Relaxed surfaces of TaW7 (P4/mmm)

Miller indices refer to the conventional cell with roughly a = 4.5 Å, c = 6.4 Å. A slab's termination, or an adsorbate's site, needn't be the most stable one. Unless it was free, the lattice is the bulk crystal's, which may come from another functional.

A (100) slab with N added as an adsorbate (1 N, 4 Ta and 28 W atoms), relaxed in RPBE with the first 16 atoms held:
33
Lattice="4.538 6.432 0 -4.538 6.432 0 0 0 21.707" pbc="T T F"
W 0 1.622 6.261
W -2.269 3.216 6.293
W 2.269 3.216 6.293
W 0 4.81 6.261
W -2.269 6.432 6.294
W 2.269 6.432 6.294
W 0 8.054 6.261
W 0 11.242 6.261
Ta 0 0 8.469
W 0 3.216 8.469
W -2.269 4.809 8.469
W 2.269 4.809 8.469
Ta 0 6.432 8.469
W -2.269 8.055 8.469
W 2.269 8.055 8.469
W 0 9.648 8.469
W 2.269 3.248 10.716
W -2.269 6.432 10.746
W 2.269 9.616 10.716
W 0.015 1.612 10.759
W -0.015 4.82 10.759
W 2.269 6.432 10.79
W -0.015 8.044 10.759
W 0.015 11.252 10.759
W 0 3.216 12.9
W 2.269 4.81 12.918
W 2.269 8.054 12.918
W 0 9.648 12.9
W -2.269 4.769 12.963
W -2.269 8.094 12.963
Ta -4.506 6.432 13.089
Ta -0.033 6.432 13.09
N -2.271 6.432 14.052

A (100) slab with N added as an adsorbate (1 N, 4 Ta and 28 W atoms), relaxed in RPBE with the first 16 atoms held:
33
Lattice="4.538 6.432 0 -4.538 6.432 0 0 0 21.707" pbc="T T F"
Ta 0 0 6.184
Ta 0 6.432 6.184
W 0 3.216 6.307
W -2.269 4.788 6.299
W 2.269 4.788 6.299
W -2.269 8.076 6.299
W 2.269 8.076 6.299
W 0 9.648 6.307
W 0 1.623 8.469
W -2.269 3.216 8.469
W 2.269 3.216 8.469
W 0 4.809 8.469
W -2.269 6.432 8.469
W 2.269 6.432 8.469
W 0 8.055 8.469
W 0 11.241 8.469
Ta 0 0 10.73
W 0 3.245 10.726
W 0 9.618 10.725
W -2.28 4.806 10.764
W 2.28 4.806 10.764
Ta 0 6.432 10.752
W -2.28 8.058 10.764
W 2.28 8.058 10.764
W -2.269 3.216 12.925
W 2.269 3.216 12.925
W 0 4.834 12.938
W 0 8.03 12.938
W 0 1.636 12.983
W -2.265 6.432 12.977
W 2.265 6.432 12.977
W 0 11.228 12.982
N 0 0 14.081

A (112) slab with N added as an adsorbate (1 N, 4 Ta and 28 W atoms), relaxed in RPBE with the first 16 atoms held:
33
Lattice="6.4177 0 0 0 9.0862 0 0 0 21.7359" pbc="T T F"
Ta 0 4.565 6.181
W 0 0.008 6.298
W 3.209 0.018 6.321
W 1.609 2.265 6.279
W 4.809 2.265 6.279
W 3.209 4.556 6.308
W 1.628 6.851 6.3
W 4.79 6.851 6.3
W 1.6 0.004 8.478
W 4.818 0.004 8.478
W 0 2.304 8.457
Ta 3.209 2.29 8.49
W 1.6 4.572 8.478
W 4.818 4.572 8.478
W 0 6.816 8.468
W 3.209 6.829 8.486
Ta 0 0.018 10.749
W 0 4.566 10.69
W 3.209 0.004 10.792
W 1.61 2.309 10.778
W 4.807 2.309 10.778
W 3.209 4.578 10.751
W 1.612 6.82 10.776
W 4.806 6.82 10.776
W 0 2.284 12.919
W 0 6.846 12.919
W 1.626 0.051 12.97
W 4.792 0.052 12.97
W 3.209 2.28 12.985
W 1.567 4.551 12.967
W 4.851 4.551 12.967
Ta 3.209 6.833 13.118
N 3.209 4.577 14.062

A (112) slab with N added as an adsorbate (1 N, 4 Ta and 28 W atoms), relaxed in RPBE with the first 16 atoms held:
33
Lattice="6.4177 0 0 0 9.0862 0 0 0 21.7359" pbc="T T F"
Ta 0 4.565 6.181
W 0 0.008 6.298
W 3.209 0.018 6.321
W 1.609 2.265 6.279
W 4.809 2.265 6.279
W 3.209 4.556 6.308
W 1.628 6.851 6.3
W 4.79 6.851 6.3
W 1.6 0.004 8.478
W 4.818 0.004 8.478
W 0 2.304 8.457
Ta 3.209 2.29 8.49
W 1.6 4.572 8.478
W 4.818 4.572 8.478
W 0 6.816 8.468
W 3.209 6.829 8.486
W 4.802 6.813 10.722
Ta 0.001 0.016 10.758
W 3.212 0.014 10.787
W 1.609 2.302 10.754
W 4.812 2.311 10.752
W 3.214 4.58 10.773
W 6.411 4.575 10.762
W 1.604 6.823 10.764
W 4.804 0.06 12.912
W 0 2.304 12.927
W 3.207 2.331 12.95
W 1.595 4.46 12.925
W 1.622 0.127 13.031
W 4.844 4.531 12.958
W 0.001 6.863 13.001
Ta 3.19 6.838 13.084
N 1.515 7.461 14.115

A (112) slab with N added as an adsorbate (1 N, 4 Ta and 28 W atoms), relaxed in RPBE with the first 16 atoms held:
33
Lattice="6.4177 0 0 0 9.0862 0 0 0 21.7359" pbc="T T F"
Ta 0 4.565 6.181
W 0 0.008 6.298
W 3.209 0.018 6.321
W 1.609 2.265 6.279
W 4.809 2.265 6.279
W 3.209 4.556 6.308
W 1.628 6.851 6.3
W 4.79 6.851 6.3
W 1.6 0.004 8.478
W 4.818 0.004 8.478
W 0 2.304 8.457
Ta 3.209 2.29 8.49
W 1.6 4.572 8.478
W 4.818 4.572 8.478
W 0 6.816 8.468
W 3.209 6.829 8.486
Ta 0 0.02 10.702
W 3.209 0.005 10.769
W 1.608 2.297 10.775
W 4.81 2.297 10.775
W 0 4.558 10.751
W 3.209 4.578 10.777
W 1.61 6.819 10.771
W 4.808 6.819 10.771
W 0 2.29 12.932
W 0 6.838 12.902
W 1.603 0.026 12.995
W 4.814 0.026 12.994
W 3.209 2.369 12.971
W 1.593 4.523 12.951
W 4.825 4.523 12.951
Ta 3.209 6.795 13.124
N 3.209 8.846 14.113

A (213) slab (8 Ta and 56 W atoms), relaxed in r2SCAN with the first 22 atoms held:
64
Lattice="9.0046 0 0 2.2464 9.8028 0 0 0 26.564" pbc="T T F"
W 4.512 8.252 11.456
W 9.014 8.252 11.456
W 0.003 -0.001 11.811
W 6.774 9.797 11.832
Ta 2.265 1.544 12.186
W 6.768 1.544 12.186
W 9.008 3.095 12.541
W 4.527 3.09 12.562
W 2.265 4.64 12.917
W 6.768 4.64 12.917
W 4.527 6.185 13.293
W 9.008 6.19 13.271
Ta 2.265 7.735 13.647
W 6.768 7.735 13.647
W 4.527 9.28 14.023
W 9.008 9.285 14.002
W 4.521 1.027 14.377
W 9.023 1.027 14.377
W 6.761 2.578 14.732
W 2.281 2.573 14.753
W 4.521 4.123 15.108
Ta 9.023 4.123 15.108
W 9.071 1.157 7.724
Ta 6.756 2.655 7.894
W 2.244 2.696 7.982
W 4.488 4.187 8.296
W 9.024 4.179 8.306
W 6.765 5.677 8.646
W 2.26 5.705 8.657
W 4.493 7.24 8.973
W 9.031 7.207 8.965
Ta 6.777 8.783 9.241
W 2.246 8.775 9.294
W 2.255 0.51 9.601
W 6.783 0.507 9.635
W 4.519 2.031 9.928
W 9.005 2.084 10.022
W 2.252 3.615 10.359
W 6.77 3.607 10.372
Ta 4.515 5.158 10.735
W 9.011 5.176 10.742
W 2.254 6.713 11.089
W 6.774 6.723 11.096
W 2.275 5.669 15.482
W 6.763 5.665 15.476
W 4.531 7.194 15.832
W 9.011 7.215 15.859
W 2.271 8.758 16.21
W 6.766 8.759 16.2
W 2.277 0.501 16.533
Ta 6.771 0.564 16.679
W 4.502 2.089 16.954
W 9.044 2.079 16.977
W 6.762 3.615 17.201
W 2.282 3.6 17.267
W 4.506 5.127 17.589
W 9.051 5.127 17.604
W 2.267 6.655 17.933
Ta 6.771 6.646 18.044
W 4.5 8.208 18.255
W 9.039 8.172 18.287
W 2.314 9.674 18.573
W 6.731 9.677 18.574
W 2.286 1.398 18.843

A (100) slab with O added as an adsorbate (1 O, 4 Ta and 28 W atoms), relaxed in RPBE with the first 16 atoms held:
33
Lattice="4.538 6.432 0 -4.538 6.432 0 0 0 21.707" pbc="T T F"
W 0 1.622 6.261
W -2.269 3.216 6.293
W 2.269 3.216 6.293
W 0 4.81 6.261
W -2.269 6.432 6.294
W 2.269 6.432 6.294
W 0 8.054 6.261
W 0 11.242 6.261
Ta 0 0 8.469
W 0 3.216 8.469
W -2.269 4.809 8.469
W 2.269 4.809 8.469
Ta 0 6.432 8.469
W -2.269 8.055 8.469
W 2.269 8.055 8.469
W 0 9.648 8.469
W -2.259 3.218 10.746
W 2.267 3.221 10.742
W 0.013 4.818 10.736
W 0.002 8.047 10.738
W 0.008 11.251 10.737
W 0.002 1.615 10.758
W -2.264 6.422 10.767
W 2.271 6.433 10.77
W -2.268 4.8 12.903
W 2.254 4.768 12.903
W -2.178 8.067 12.89
W 2.227 8.081 12.934
W 0.035 9.659 12.904
W 0.021 3.196 12.968
Ta 0.026 6.421 13.036
Ta 0.002 0.022 13.084
O -0.667 1.648 14.201

A (100) slab with O added as an adsorbate (1 O, 4 Ta and 28 W atoms), relaxed in RPBE with the first 16 atoms held:
33
Lattice="4.538 6.432 0 -4.538 6.432 0 0 0 21.707" pbc="T T F"
Ta 0 0 6.184
Ta 0 6.432 6.184
W 0 3.216 6.307
W -2.269 4.788 6.299
W 2.269 4.788 6.299
W -2.269 8.076 6.299
W 2.269 8.076 6.299
W 0 9.648 6.307
W 0 1.623 8.469
W -2.269 3.216 8.469
W 2.269 3.216 8.469
W 0 4.809 8.469
W -2.269 6.432 8.469
W 2.269 6.432 8.469
W 0 8.055 8.469
W 0 11.241 8.469
W -0.01 3.219 10.741
Ta -0.004 6.432 10.734
W -0.01 9.645 10.741
W -2.277 4.805 10.758
W 2.27 4.8 10.754
Ta 4.535 6.432 10.754
W -2.277 8.059 10.758
W 2.27 8.064 10.754
W -2.258 3.201 12.916
W 2.28 3.231 12.916
W -2.213 6.432 12.947
W 2.169 6.432 12.895
W -0.011 1.597 13.013
W -0.03 4.797 12.952
W -0.03 8.067 12.952
W -0.011 11.267 13.013
O -3.877 6.432 14.176

A (112) slab with O added as an adsorbate (1 O, 4 Ta and 28 W atoms), relaxed in RPBE with the first 16 atoms held:
33
Lattice="6.4177 0 0 0 9.0862 0 0 0 21.7359" pbc="T T F"
Ta 0 4.565 6.181
W 0 0.008 6.298
W 3.209 0.018 6.321
W 1.609 2.265 6.279
W 4.809 2.265 6.279
W 3.209 4.556 6.308
W 1.628 6.851 6.3
W 4.79 6.851 6.3
W 1.6 0.004 8.478
W 4.818 0.004 8.478
W 0 2.304 8.457
Ta 3.209 2.29 8.49
W 1.6 4.572 8.478
W 4.818 4.572 8.478
W 0 6.816 8.468
W 3.209 6.829 8.486
W 1.606 2.302 10.746
W 4.807 6.808 10.745
Ta 0 0.011 10.756
W 3.209 0.002 10.784
W 4.811 2.303 10.753
W 3.218 4.578 10.772
W 6.412 4.568 10.757
W 1.607 6.819 10.777
W 4.801 0.053 12.922
W 3.207 2.295 12.932
W 6.417 2.274 12.92
W 1.595 4.452 12.914
W 4.848 4.551 12.949
W 1.614 0.105 12.993
W 6.412 6.819 12.985
Ta 3.19 6.824 13.097
O 1.549 7.516 14.199

A (112) slab with O added as an adsorbate (1 O, 4 Ta and 28 W atoms), relaxed in RPBE with the first 16 atoms held:
33
Lattice="6.4177 0 0 0 9.0862 0 0 0 21.7359" pbc="T T F"
Ta 0 4.565 6.181
W 0 0.008 6.298
W 3.209 0.018 6.321
W 1.609 2.265 6.279
W 4.809 2.265 6.279
W 3.209 4.556 6.308
W 1.628 6.851 6.3
W 4.79 6.851 6.3
W 1.6 0.004 8.478
W 4.818 0.004 8.478
W 0 2.304 8.457
Ta 3.209 2.29 8.49
W 1.6 4.572 8.478
W 4.818 4.572 8.478
W 0 6.816 8.468
W 3.209 6.829 8.486
Ta 0 0.015 10.744
W 0 4.579 10.729
W 3.209 0.002 10.771
W 1.61 2.311 10.769
W 4.808 2.311 10.769
W 3.209 4.583 10.779
W 1.608 6.818 10.772
W 4.81 6.818 10.772
W 0 2.298 12.888
W 0 6.82 12.941
W 1.602 0.05 12.958
W 4.816 0.05 12.958
W 3.209 2.263 12.957
W 1.579 4.562 12.987
W 4.839 4.562 12.987
Ta 3.209 6.913 13.067
O 3.209 3.993 14.161

A (100) slab with CO added as an adsorbate (1 C, 1 O, 4 Ta and 28 W atoms), relaxed in RPBE with the first 16 atoms held:
34
Lattice="4.538 6.432 0 -4.538 6.432 0 0 0 21.707" pbc="T T F"
W 0 1.622 6.261
W -2.269 3.216 6.293
W 2.269 3.216 6.293
W 0 4.81 6.261
W -2.269 6.432 6.294
W 2.269 6.432 6.294
W 0 8.054 6.261
W 0 11.242 6.261
Ta 0 0 8.469
W 0 3.216 8.469
W -2.269 4.809 8.469
W 2.269 4.809 8.469
Ta 0 6.432 8.469
W -2.269 8.055 8.469
W 2.269 8.055 8.469
W 0 9.648 8.469
W 2.261 3.236 10.726
W 2.273 9.615 10.697
W 0.02 1.609 10.756
W -0.013 4.819 10.757
W -2.266 6.442 10.755
W 2.265 6.428 10.788
W -0.013 8.041 10.761
W 0.015 11.249 10.759
W 0.025 3.222 12.903
W 2.263 4.813 12.916
W 2.288 8.111 12.901
W 0.01 9.672 12.884
W -2.26 4.771 12.959
W -2.284 8.11 12.978
Ta -4.508 6.446 13.08
Ta -0.006 6.466 13.139
C -2.103 6.279 14.256
O -1.371 7.208 14.863

A (100) slab with CO added as an adsorbate (1 C, 1 O, 4 Ta and 28 W atoms), relaxed in RPBE with the first 16 atoms held:
34
Lattice="4.538 6.432 0 -4.538 6.432 0 0 0 21.707" pbc="T T F"
W 0 1.622 6.261
W -2.269 3.216 6.293
W 2.269 3.216 6.293
W 0 4.81 6.261
W -2.269 6.432 6.294
W 2.269 6.432 6.294
W 0 8.054 6.261
W 0 11.242 6.261
Ta 0 0 8.469
W 0 3.216 8.469
W -2.269 4.809 8.469
W 2.269 4.809 8.469
Ta 0 6.432 8.469
W -2.269 8.055 8.469
W 2.269 8.055 8.469
W 0 9.648 8.469
W 2.269 3.238 10.713
W 0.001 4.82 10.746
W 2.269 9.646 10.738
W -0.001 11.252 10.746
W 0.011 1.614 10.76
W -2.269 6.413 10.758
W 2.269 6.438 10.773
W -0.011 8.046 10.76
W -0.004 3.216 12.905
W -2.269 4.774 12.906
W 2.269 4.774 12.904
W 2.269 8.084 12.926
W 0.004 9.648 12.905
W -2.269 8.041 12.999
Ta 0.012 6.424 13.053
Ta 4.526 6.424 13.053
C -2.269 7.748 15.017
O -2.269 7.597 16.178

A (112) slab with CO added as an adsorbate (1 C, 1 O, 4 Ta and 28 W atoms), relaxed in RPBE with the first 16 atoms held:
34
Lattice="6.4177 0 0 0 9.0862 0 0 0 21.7359" pbc="T T F"
Ta 0 4.565 6.181
W 0 0.008 6.298
W 3.209 0.018 6.321
W 1.609 2.265 6.279
W 4.809 2.265 6.279
W 3.209 4.556 6.308
W 1.628 6.851 6.3
W 4.79 6.851 6.3
W 1.6 0.004 8.478
W 4.818 0.004 8.478
W 0 2.304 8.457
Ta 3.209 2.29 8.49
W 1.6 4.572 8.478
W 4.818 4.572 8.478
W 0 6.816 8.468
W 3.209 6.829 8.486
W 4.803 6.821 10.701
Ta 0 0.009 10.763
W 1.609 2.303 10.757
W 4.81 2.304 10.754
W 3.206 4.585 10.777
W 6.414 4.577 10.765
W 1.611 6.822 10.751
W 3.208 9.083 10.793
W 0.006 2.29 12.914
W 3.196 2.304 12.933
W 1.578 4.518 12.948
W 4.828 4.532 12.937
W 1.597 0.083 12.978
W 4.806 0.066 12.961
W 0.035 6.84 13.002
Ta 3.248 6.831 13.108
C 1.388 6.856 14.464
O 2.412 6.86 15.212
